Relaxed crystal structures

Cu2SiSe2S (Cmc21), relaxed in HSE06:
{"group": "Cmc2_1", "cell": {"a": 11.525, "b": 6.647, "c": 6.227}, "sites": [["Cu", "8b", 0.1507, 0.1705, 0], ["Si", "4a", 0, 0.3402, 0.4847], ["Se", "8b", 0.1618, 0.1801, 0.386], ["S", "4a", 0, 0.3533, 0.8492]]}

Ag2HgSiTe2Se2 (C2), relaxed in HSE06:
{"group": "C2", "cell": {"a": 13.734, "b": 6.086, "c": 6.054, "beta": 115.03}, "sites": [["Ag", "4c", 0.2498, 0, 0.2834], ["Hg", "2a", 0, 0.5355, 0], ["Si", "2b", 0, 0.044, 0.5], ["Te", "4c", 0.1262, 0.7988, 0.8389], ["Se", "4c", 0.1094, 0.2436, 0.3774]]}

Ag2HgSiTe2Se2 (C2), relaxed in HSE06:
{"group": "C2", "cell": {"a": 8.874, "b": 11.769, "c": 6.339, "beta": 135.62}, "sites": [["Ag", "2a", 0, 0.017, 0], ["Ag", "2b", 0, 0.7429, 0.5], ["Hg", "2b", 0, 0.2662, 0.5], ["Si", "2a", 0, 0.5232, 0], ["Se", "4c", 0.2785, 0.1276, -0.0075], ["Te", "4c", 0.7405, 0.8972, 0.4607]]}

AlSiCN (Pmn21), relaxed in HSE06:
{"group": "Pmn2_1", "cell": {"a": 3.085, "b": 5.34, "c": 5.027}, "sites": [["Al", "2a", 0, 0.0835, 0], ["N", "2a", 0, 0.0939, 0.3832], ["Si", "2a", 0, 0.4176, 0.4869], ["C", "2a", 0, 0.429, 0.8581]]}
